Relaxed structures from a DFT study of the reaction Cl* → Cl(g) (desorption of a radical) at a surface In atom on otherwise clean InP(001)-2×4 with mixed dimers

They can include metastable forms and reference structures, such as a clean host or a free molecule. Learned potentials proposed many of the starting structures, and made any amorphous part.

A slab (ClH24In50P50, net moment 1 μB), relaxed in r2SCAN+rVV10 with the first 56 atoms held:
125
Lattice="16.6476 0 0 0 16.6476 0 0 0 25" pbc="T T F"
H 0.994 0 6
H 3.168 0 6
H 7.33 0 6
H 9.317 0 6
H 11.492 0 6
H 15.654 0 6
H 3.168 4.162 6
H 5.155 4.162 6
H 7.33 4.162 6
H 11.492 4.162 6
H 13.479 4.162 6
H 15.654 4.162 6
H 0.994 8.324 6
H 3.168 8.324 6
H 7.33 8.324 6
H 9.317 8.324 6
H 11.492 8.324 6
H 15.654 8.324 6
H 3.168 12.486 6
H 5.155 12.486 6
H 7.33 12.486 6
H 11.492 12.486 6
H 13.479 12.486 6
H 15.654 12.486 6
P 2.081 0 6.929
P 6.243 0 6.929
P 10.405 0 6.929
P 14.567 0 6.929
P 2.081 4.162 6.929
P 6.243 4.162 6.929
P 10.405 4.162 6.929
P 14.567 4.162 6.929
P 2.081 8.324 6.929
P 6.243 8.324 6.929
P 10.405 8.324 6.929
P 14.567 8.324 6.929
P 2.081 12.486 6.929
P 6.243 12.486 6.929
P 10.405 12.486 6.929
P 14.567 12.486 6.929
In 2.081 2.081 8.4
In 6.243 2.081 8.4
In 10.405 2.081 8.4
In 14.567 2.081 8.4
In 2.081 6.243 8.4
In 6.243 6.243 8.4
In 10.405 6.243 8.4
In 14.567 6.243 8.4
In 2.081 10.405 8.4
In 6.243 10.405 8.4
In 10.405 10.405 8.4
In 14.567 10.405 8.4
In 2.081 14.567 8.4
In 6.243 14.567 8.4
In 10.405 14.567 8.4
In 14.567 14.567 8.4
P 4.173 2.07 9.849
P 12.514 2.068 9.848
P 8.342 6.199 9.827
P 4.173 10.389 9.848
P 12.514 10.387 9.847
P 8.342 14.522 9.831
P 0.023 2.123 9.935
P 8.343 2.126 9.855
P 4.174 6.251 9.86
P 12.514 6.259 9.861
P 0.023 10.428 9.935
P 8.343 10.486 9.858
P 0.023 14.53 9.947
P 4.172 14.571 9.858
P 12.516 14.58 9.859
P 0.023 6.208 9.953
In 8.378 8.329 11.213
In 8.377 16.632 11.246
In 4.222 0.005 11.303
In 12.64 0.01 11.31
In 4.202 4.152 11.324
In 12.515 4.156 11.316
In 4.206 8.328 11.31
In 12.651 8.333 11.314
In 4.209 12.469 11.329
In 12.51 12.472 11.318
In 0.049 0.011 11.421
In 8.412 4.18 11.358
In 0.048 8.324 11.448
In 8.41 12.531 11.4
In 0.086 4.157 11.524
In 0.09 12.468 11.504
P 10.477 8.297 12.633
P 6.328 8.294 12.684
P 6.315 16.575 12.712
P 10.49 16.582 12.66
P 6.332 4.181 12.807
P 6.31 12.531 12.832
P 2.182 0.056 12.932
P 10.44 4.187 12.854
P 14.557 12.419 12.945
P 10.461 12.534 12.873
P 14.624 0.054 12.992
P 2.222 4.114 13.021
P 14.54 4.116 12.963
P 2.191 8.372 12.958
P 14.611 8.368 13.015
P 2.208 12.421 13.006
In 3.217 14.586 13.941
In 13.565 14.566 13.941
In 3.277 6.268 13.976
In 13.495 6.252 13.979
In 3.451 2.045 14.124
In 13.332 2.063 14.125
In 3.467 10.376 14.142
In 13.318 10.392 14.139
In 6.471 2.011 14.186
In 10.308 1.989 14.18
In 10.275 10.333 14.176
In 6.509 10.358 14.185
In 6.181 6.287 14.318
In 10.589 6.321 14.319
In 6.034 14.587 14.448
In 10.746 14.622 14.434
In 8.384 15.763 15.482
P 8.391 1.655 15.839
In 8.401 7.475 15.909
P 8.394 10.068 15.869
Cl 8.322 6.799 18.196

A slab (ClH24In50P50, net moment 1 μB), relaxed in r2SCAN+rVV10 with the first 56 atoms held:
125
Lattice="16.6476 0 0 0 16.6476 0 0 0 25" pbc="T T F"
H 0.994 0 6
H 3.168 0 6
H 7.33 0 6
H 9.317 0 6
H 11.492 0 6
H 15.654 0 6
H 3.168 4.162 6
H 5.155 4.162 6
H 7.33 4.162 6
H 11.492 4.162 6
H 13.479 4.162 6
H 15.654 4.162 6
H 0.994 8.324 6
H 3.168 8.324 6
H 7.33 8.324 6
H 9.317 8.324 6
H 11.492 8.324 6
H 15.654 8.324 6
H 3.168 12.486 6
H 5.155 12.486 6
H 7.33 12.486 6
H 11.492 12.486 6
H 13.479 12.486 6
H 15.654 12.486 6
P 2.081 0 6.929
P 6.243 0 6.929
P 10.405 0 6.929
P 14.567 0 6.929
P 2.081 4.162 6.929
P 6.243 4.162 6.929
P 10.405 4.162 6.929
P 14.567 4.162 6.929
P 2.081 8.324 6.929
P 6.243 8.324 6.929
P 10.405 8.324 6.929
P 14.567 8.324 6.929
P 2.081 12.486 6.929
P 6.243 12.486 6.929
P 10.405 12.486 6.929
P 14.567 12.486 6.929
In 2.081 2.081 8.4
In 6.243 2.081 8.4
In 10.405 2.081 8.4
In 14.567 2.081 8.4
In 2.081 6.243 8.4
In 6.243 6.243 8.4
In 10.405 6.243 8.4
In 14.567 6.243 8.4
In 2.081 10.405 8.4
In 6.243 10.405 8.4
In 10.405 10.405 8.4
In 14.567 10.405 8.4
In 2.081 14.567 8.4
In 6.243 14.567 8.4
In 10.405 14.567 8.4
In 14.567 14.567 8.4
P 4.172 2.072 9.845
P 12.514 2.07 9.846
P 8.342 6.197 9.834
P 8.342 14.521 9.831
P 0.023 2.117 9.927
P 8.343 2.143 9.867
P 0.024 6.201 9.946
P 4.173 6.244 9.856
P 12.514 6.251 9.856
P 0.023 10.432 9.926
P 4.173 10.387 9.854
P 12.515 10.386 9.853
P 8.343 10.462 9.871
P 0.023 14.533 9.943
P 4.171 14.581 9.855
P 12.517 14.588 9.856
In 8.376 16.638 11.241
In 4.22 0.013 11.304
In 12.641 0.017 11.31
In 4.205 4.147 11.332
In 12.512 4.151 11.324
In 4.226 8.318 11.308
In 8.377 8.31 11.251
In 12.637 8.32 11.312
In 4.212 12.482 11.314
In 12.502 12.484 11.307
In 0.049 0.011 11.419
In 8.41 4.195 11.397
In 0.049 8.327 11.418
In 8.41 12.52 11.39
In 0.09 4.146 11.515
In 0.089 12.471 11.486
P 6.322 8.214 12.718
P 10.487 8.223 12.661
P 6.313 16.578 12.71
P 10.49 16.586 12.658
P 6.31 4.211 12.829
P 6.311 12.555 12.82
P 2.178 0.059 12.93
P 14.554 4.112 12.948
P 10.459 4.217 12.873
P 2.179 8.326 12.931
P 14.562 12.444 12.932
P 10.457 12.556 12.866
P 14.627 0.056 12.99
P 2.211 4.114 13.009
P 14.625 8.327 12.99
P 2.2 12.449 12.993
In 3.289 6.241 14.01
In 13.497 6.221 14.009
In 3.362 10.356 14.04
In 13.415 10.37 14.045
In 3.224 14.607 13.952
In 13.56 14.585 13.952
In 3.439 2.058 14.126
In 13.343 2.075 14.126
In 10.458 10.328 14.11
In 6.311 10.353 14.114
In 6.468 2.028 14.167
In 10.311 2.007 14.161
In 10.743 14.639 14.44
In 6.146 6.255 14.486
In 10.639 6.299 14.472
In 6.038 14.602 14.453
P 8.382 9.732 15.492
In 8.385 15.788 15.482
P 8.391 1.675 15.824
In 8.39 7.093 15.985
Cl 8.401 6.976 18.362
